Relaxed structures: Cmcm ZrSi2(001) on P6/mmm LaCu2(0001)

4 cells of ZrSi2(001) on 7 of LaCu2(0001), with [100] along [1-100]; the film is strained by +1.2% and +0.8% in the plane and −0.4% along its normal. The learned potential PET-MAD placed the film on the substrate, for up to three pairs of terminations. DFT then relaxed up to 6 Å on each side of the interface, with the rest of the substrate held and the rest of the film rigid, and the same atoms of each slab alone.

The interface (42 Cu, 21 La, 56 Si and 28 Zr atoms), relaxed in r2SCAN+rVV10:
147
Lattice="0 7.4189 0 -14.9916 -3.7095 0 0 0 35.84" pbc="T T F"
La -12.848 -0.006 6.972
La -8.565 -0.006 6.972
La -4.281 -0.006 6.972
La -14.99 3.703 6.972
La -10.706 3.703 6.972
La -6.423 3.703 6.972
La -2.14 3.703 6.972
Cu -12.846 -2.477 8.605
Cu -14.989 -1.24 8.608
Cu -10.706 -1.24 8.608
Cu -6.423 -1.24 8.608
Cu -14.987 1.233 8.605
Cu -10.704 1.233 8.605
Cu -6.421 1.233 8.605
Cu -2.138 1.233 8.605
Cu -12.848 2.469 8.608
Cu -8.564 2.469 8.608
Cu -4.281 2.469 8.608
Cu -8.562 4.942 8.605
Cu -4.279 4.942 8.605
Cu -2.139 6.179 8.608
La -12.857 -0.006 10.564
La -8.574 -0.006 10.564
La -4.29 -0.006 10.564
La -10.715 3.703 10.564
La -6.432 3.703 10.564
La -2.149 3.703 10.564
La -0.007 7.413 10.564
Cu -12.748 -2.533 12.339
Cu -2.081 1.264 12.311
Cu -4.3 2.59 12.304
Cu -4.218 5.072 12.344
Cu -14.913 -1.193 12.374
Cu -10.708 1.093 12.395
Cu -8.661 2.437 12.439
Cu -10.528 -1.428 12.491
Cu -6.443 -1.046 12.499
Cu -12.821 2.373 12.501
Cu -14.957 1.231 12.639
Cu -2.064 6.164 12.777
Cu -6.493 1.476 12.87
Cu -8.366 4.814 13.059
La -4.165 0.341 14.104
La -14.827 -3.429 14.244
La -12.626 -0.304 14.366
La -10.741 3.389 14.408
La -2.187 3.531 14.399
La -8.733 0.003 14.559
Cu -7.753 2.69 14.689
La -5.742 4.45 14.677
Cu -14.801 1.318 15.128
Cu -1.995 6.093 15.622
Cu -6.26 1.113 15.822
Cu -8.506 4.66 15.874
Cu -14.938 -1.009 16.093
Cu -2.19 1.015 16.242
Si -13.07 2.514 16.352
Cu -12.225 -2.823 16.657
Cu -10.39 -1.233 16.701
Cu -4.103 2.667 16.7
Cu -4.159 -0.915 16.791
Cu -11.492 0.906 16.777
Cu -10.619 2.913 17.629
Cu -2.862 4.619 17.63
Si -12.695 -0.86 17.677
Si -5.169 4.578 17.677
Zr -7.197 -0.914 17.828
Si -9.373 0.842 17.793
Si -5.032 0.923 17.801
Si -1.834 2.638 17.835
Zr -7.269 2.762 17.804
Zr -14.813 1.012 17.919
Si -1.895 6.674 17.931
Zr -14.733 -2.858 17.969
Si -9.237 4.689 18.07
Si -13.715 2.778 19.589
Zr -11.621 -2.71 19.687
Si -13.94 -0.905 19.689
Si -9.421 -0.87 19.663
Zr -4.142 -0.935 19.719
Zr -11.597 0.905 19.715
Si -6.467 0.93 19.675
Si -1.954 0.967 19.713
Si -9.434 2.76 19.722
Zr -4.128 2.799 19.712
Si -6.449 4.637 19.658
Si -1.928 4.662 19.819
Zr -14.743 -2.788 21.499
Si -12.41 -0.915 21.526
Zr -7.256 -0.917 21.516
Si -9.439 0.934 21.525
Si -4.932 0.937 21.512
Zr -14.729 0.959 21.512
Si -12.404 2.803 21.509
Zr -7.261 2.79 21.505
Si -1.933 2.796 21.528
Si -9.444 4.65 21.498
Si -4.928 4.643 21.515
Si -1.938 6.511 21.532
Zr -11.59 -2.77 23.349
Si -13.953 -0.914 23.349
Zr -4.094 -0.915 23.349
Zr -11.59 0.94 23.349
Si -6.457 0.941 23.349
Si -13.953 2.795 23.349
Zr -4.094 2.795 23.349
Si -6.457 4.65 23.349
Si -9.432 -0.914 23.35
Si -1.936 0.941 23.35
Si -9.432 2.796 23.35
Si -1.936 4.651 23.35
Si -9.436 0.936 25.132
Si -1.941 2.791 25.132
Si -9.436 4.646 25.132
Si -1.941 6.501 25.132
Zr -14.772 -2.771 25.15
Si -12.362 -0.915 25.177
Zr -7.276 -0.916 25.15
Zr -14.772 0.938 25.15
Si -4.866 0.94 25.177
Si -12.362 2.795 25.177
Zr -7.276 2.793 25.15
Si -4.866 4.65 25.177
Si -13.906 -0.915 26.972
Si -9.432 -0.915 27.018
Si -6.411 0.94 26.972
Si -1.936 0.94 27.018
Si -13.906 2.795 26.972
Si -9.432 2.795 27.018
Si -6.411 4.649 26.972
Si -1.936 4.649 27.018
Zr -11.613 -2.771 27.07
Zr -4.117 -0.916 27.07
Zr -11.613 0.939 27.07
Zr -4.117 2.793 27.07
Zr -14.744 -2.771 28.714
Zr -7.248 -0.917 28.714
Zr -14.744 0.938 28.714
Si -9.331 0.938 28.653
Zr -7.248 2.793 28.714
Si -1.835 2.792 28.653
Si -9.331 4.647 28.653
Si -1.835 6.502 28.653
Si -12.679 -0.916 28.977
Si -5.183 0.939 28.977
Si -12.679 2.793 28.977
Si -5.183 4.648 28.977

The strained slab of Cmcm ZrSi2(001) alone (56 Si and 28 Zr atoms), relaxed in r2SCAN+rVV10:
84
Lattice="0 7.4189 0 -14.9916 -3.7095 0 0 0 25.6" pbc="T T F"
Si -12.677 -0.926 7.202
Si -5.181 0.929 7.202
Si -12.677 2.784 7.202
Si -5.181 4.638 7.201
Zr -14.72 -2.779 7.405
Zr -7.224 -0.924 7.405
Zr -14.72 0.931 7.405
Si -9.348 0.93 7.438
Zr -7.224 2.785 7.405
Si -1.852 2.785 7.438
Si -9.348 4.64 7.438
Si -1.852 6.495 7.438
Zr -11.642 -2.777 9.072
Si -9.437 -0.927 9.082
Zr -4.146 -0.922 9.072
Zr -11.642 0.933 9.072
Si -1.941 0.927 9.082
Si -9.437 2.782 9.082
Zr -4.146 2.787 9.072
Si -1.941 4.637 9.082
Si -13.962 -0.923 9.165
Si -6.467 0.932 9.165
Si -13.962 2.787 9.165
Si -6.466 4.641 9.165
Zr -14.76 -2.776 10.989
Si -12.408 -0.922 10.951
Zr -7.264 -0.921 10.989
Zr -14.76 0.934 10.989
Si -9.439 0.936 10.962
Si -4.912 0.933 10.951
Si -12.408 2.787 10.951
Zr -7.264 2.788 10.989
Si -1.944 2.791 10.962
Si -9.44 4.645 10.962
Si -4.912 4.642 10.951
Si -1.944 6.5 10.962
Zr -11.59 -2.777 12.8
Si -13.952 -0.921 12.8
Si -9.431 -0.921 12.802
Zr -4.094 -0.922 12.8
Zr -11.59 0.933 12.8
Si -6.457 0.934 12.8
Si -1.936 0.934 12.802
Si -13.952 2.788 12.8
Si -9.431 2.789 12.802
Zr -4.094 2.788 12.8
Si -6.457 4.643 12.8
Si -1.936 4.644 12.802
Zr -14.771 -2.778 14.602
Si -12.362 -0.922 14.629
Zr -7.276 -0.923 14.602
Zr -14.771 0.931 14.602
Si -9.436 0.929 14.584
Si -4.866 0.933 14.629
Si -12.362 2.788 14.629
Zr -7.276 2.786 14.602
Si -1.94 2.784 14.584
Si -9.436 4.639 14.584
Si -4.866 4.643 14.629
Si -1.94 6.494 14.584
Si -13.906 -0.922 16.424
Si -6.41 0.933 16.424
Si -13.906 2.788 16.424
Si -6.41 4.642 16.424
Zr -11.612 -2.778 16.522
Si -9.432 -0.922 16.47
Zr -4.117 -0.923 16.522
Zr -11.612 0.932 16.522
Si -1.936 0.933 16.47
Si -9.432 2.788 16.47
Zr -4.117 2.787 16.522
Si -1.936 4.643 16.47
Si -9.33 0.931 18.105
Si -1.835 2.786 18.105
Si -9.33 4.64 18.105
Si -1.835 6.495 18.105
Zr -14.744 -2.778 18.166
Zr -7.248 -0.923 18.166
Zr -14.744 0.931 18.166
Zr -7.248 2.786 18.166
Si -12.679 -0.923 18.428
Si -5.183 0.932 18.428
Si -12.679 2.787 18.428
Si -5.183 4.641 18.428

The interface (42 Cu, 21 La, 56 Si and 28 Zr atoms), relaxed in r2SCAN+rVV10:
147
Lattice="0 7.4189 0 -14.9916 -3.7095 0 0 0 36" pbc="T T F"
Cu -12.845 -2.464 6.563
Cu -14.987 -1.228 6.56
Cu -10.703 -1.228 6.56
Cu -6.42 -1.228 6.56
Cu -14.986 1.245 6.563
Cu -10.703 1.245 6.563
Cu -6.42 1.245 6.563
Cu -2.136 1.245 6.563
Cu -12.845 2.481 6.56
Cu -8.562 2.481 6.56
Cu -4.278 2.481 6.56
Cu -8.561 4.955 6.563
Cu -4.278 4.955 6.563
Cu -2.137 6.191 6.56
La -14.986 -3.705 8.319
La -12.844 0.005 8.319
La -8.56 0.005 8.319
La -4.277 0.005 8.319
La -10.702 3.714 8.319
La -6.419 3.714 8.319
La -2.136 3.714 8.319
Cu -12.849 -2.47 10.242
Cu -10.709 -1.233 10.244
Cu -6.426 -1.233 10.244
Cu -10.707 1.24 10.242
Cu -6.424 1.24 10.242
Cu -2.141 1.24 10.242
Cu -12.851 2.476 10.244
Cu -8.568 2.476 10.244
Cu -4.284 2.476 10.244
Cu -0.001 2.476 10.244
Cu -8.566 4.949 10.242
Cu -4.282 4.949 10.242
Cu 0.001 4.949 10.242
Cu -2.143 6.186 10.244
La -8.562 0.014 12.128
La -4.282 0.017 12.13
La -0.032 0.008 12.087
La -10.738 3.714 12.139
La -6.447 3.732 12.123
La -2.151 3.717 12.085
La -12.849 -0.008 12.158
Cu -14.95 -1.21 14.036
Cu -6.454 -1.201 14.031
Cu -14.93 1.226 14
Cu -6.443 1.302 14.038
Cu -12.808 2.442 14.023
Cu -4.319 2.511 14.005
Cu -4.325 4.984 13.981
Cu -2.181 6.202 14.031
Cu -12.818 -2.423 14.052
Cu -10.685 -1.187 14.097
Cu -10.662 1.24 14.084
Cu -2.18 1.281 14.07
Cu -8.571 2.533 14.063
Cu -8.577 4.978 14.081
La -0.018 7.409 15.624
La -2.142 3.786 15.753
La -8.378 0.078 15.932
La -10.848 3.728 15.861
La -4.434 0.048 15.958
La -6.339 3.811 16.058
La -12.643 0.033 16.256
Si -7.035 -1.622 18.245
Si -14.771 0.171 18.261
Si -7.048 1.896 18.253
Si -14.56 -3.534 18.446
Si -3.898 3.868 18.377
Si -11.281 -1.763 18.483
Si -11.294 2.025 18.482
Zr -9.25 0.146 18.645
Zr -1.724 1.968 18.57
Zr -9.157 3.859 18.572
Zr -1.733 5.764 18.57
Si -3.746 0.161 18.772
Zr -13.582 -1.678 20.184
Zr -6.069 0.149 20.234
Si -11.416 0.156 20.205
Zr -13.586 1.999 20.179
Si -3.917 2.077 20.243
Si -11.396 3.861 20.226
Zr -6.094 3.858 20.183
Si -3.917 5.654 20.238
Si -8.337 -1.702 20.262
Si -0.946 0.157 20.328
Si -8.339 2 20.264
Si -0.938 3.865 20.291
Si -11.398 -1.709 22.073
Si -14.358 0.157 22.063
Zr -9.213 0.152 22.089
Si -3.897 0.157 22.094
Si -11.398 2.013 22.076
Si -6.843 2.009 22.082
Zr -1.728 2.017 22.113
Si -14.342 3.865 22.076
Zr -9.219 3.861 22.088
Si -3.91 3.867 22.092
Si -6.842 5.712 22.081
Zr -1.728 5.712 22.112
Zr -13.546 -1.701 23.915
Si -8.413 -1.701 23.915
Si -11.388 0.155 23.916
Zr -6.05 0.153 23.915
Si -0.917 0.154 23.915
Zr -13.546 2.008 23.915
Si -8.413 2.009 23.915
Si -3.892 2.01 23.916
Si -11.388 3.864 23.916
Zr -6.05 3.863 23.915
Si -0.917 3.864 23.915
Si -3.892 5.719 23.916
Si -11.393 -1.705 25.698
Si -3.897 0.15 25.698
Si -14.318 0.154 25.743
Zr -9.232 0.152 25.716
Si -11.393 2.005 25.698
Si -6.822 2.009 25.743
Zr -1.736 2.007 25.716
Si -14.318 3.863 25.743
Zr -9.232 3.861 25.716
Si -3.897 3.859 25.698
Si -6.822 5.718 25.743
Zr -1.736 5.716 25.716
Si -8.367 -1.701 27.538
Si -0.871 0.153 27.538
Si -8.367 2.008 27.538
Si -0.871 3.863 27.538
Zr -13.569 -1.702 27.636
Si -11.388 0.154 27.584
Zr -6.073 0.152 27.636
Zr -13.569 2.007 27.636
Si -3.892 2.008 27.584
Si -11.388 3.863 27.584
Zr -6.073 3.862 27.636
Si -3.892 5.718 27.584
Si -11.287 -1.703 29.219
Si -3.791 0.151 29.219
Si -11.287 2.006 29.219
Si -3.791 3.861 29.219
Zr -9.204 0.152 29.28
Zr -1.709 2.007 29.28
Zr -9.204 3.861 29.28
Zr -1.709 5.716 29.28
Si -14.635 -3.557 29.542
Si -7.139 -1.702 29.542
Si -14.635 0.152 29.542
Si -7.139 2.007 29.542
